Relaxed crystal structures

Co2VSe3 (P63/mmc), relaxed in r2SCAN:
{"group": "P6_3/mmc", "cell": {"a": 3.734, "c": 16.913}, "sites": [["V", "2a", 0, 0, 0], ["Co", "4e", 0, 0, 0.1729], ["Se", "4f", "1/3", "2/3", 0.0868], ["Se", "2d", "1/3", "2/3", 0.75]]}
